Relaxed crystal structures

KAl9O14 (P21/c), relaxed in r2SCAN:
{"group": "P2_1/c", "cell": {"a": 8.198, "b": 7.68, "c": 9.694, "beta": 121.77}, "sites": [["K", "2a", 0, 0, 0], ["Al", "2b", 0.5, 0, 0], ["Al", "4e", 0.1739, 0.0024, 0.6716], ["Al", "4e", 0.1762, 0.1885, 0.4075], ["Al", "4e", 0.2293, 0.6655, 0.8784], ["Al", "4e", 0.4344, 0.3233, 0.7785], ["O", "4e", 0.0794, 0.7074, 0.2101], ["O", "4e", 0.0959, 0.5628, 0.9492], ["O", "4e", 0.2455, 0.1026, 0.8744], ["O", "4e", 0.254, 0.206, 0.6148], ["O", "4e", 0.294, 0.0415, 0.3323], ["O", "4e", 0.4067, 0.7133, 0.5385], ["O", "4e", 0.4275, 0.583, 0.2888]]}

K2CaAs2O7 (C2/c), relaxed in r2SCAN:
{"group": "C2/c", "cell": {"a": 10.293, "b": 5.736, "c": 13.164, "beta": 106.44}, "sites": [["Ca", "4c", 0.25, 0.25, 0], ["K", "8f", 0.15, 0.7064, 0.1738], ["As", "8f", 0.9696, 0.2144, 0.1267], ["O", "8f", 0.1261, 0.1624, 0.1179], ["O", "8f", 0.8817, 0.4114, 0.043], ["O", "8f", 0.8872, 0.9698, 0.139], ["O", "4e", 0, 0.3674, 0.25]]}

K2SnGe2O7 (C2/c), relaxed in r2SCAN:
{"group": "C2/c", "cell": {"a": 9.821, "b": 5.489, "c": 12.82, "beta": 105.84}, "sites": [["Sn", "4c", 0.25, 0.25, 0], ["K", "8f", 0.1546, 0.7015, 0.1836], ["Ge", "8f", 0.9651, 0.2164, 0.1183], ["O", "8f", 0.1348, 0.1531, 0.1054], ["O", "8f", 0.8694, 0.4353, 0.0329], ["O", "8f", 0.8818, 0.9379, 0.1275], ["O", "4e", 0, 0.3521, 0.25]]}

K2MgV2O7 (P42/mnm), relaxed in r2SCAN:
{"group": "P4_2/mnm", "cell": {"a": 8.368, "c": 11.351}, "sites": [["Mg", "4d", 0, 0.5, 0.25], ["K", "4f", 0.3541, 0.3541, 0], ["K", "4g", 0.1813, 0.8187, 0], ["V", "8j", 0.1421, 0.1421, 0.2113], ["O", "4e", 0, 0, 0.1542], ["O", "8j", 0.1409, 0.1409, 0.3565], ["O", "16k", 0.0891, 0.324, 0.1567]]}
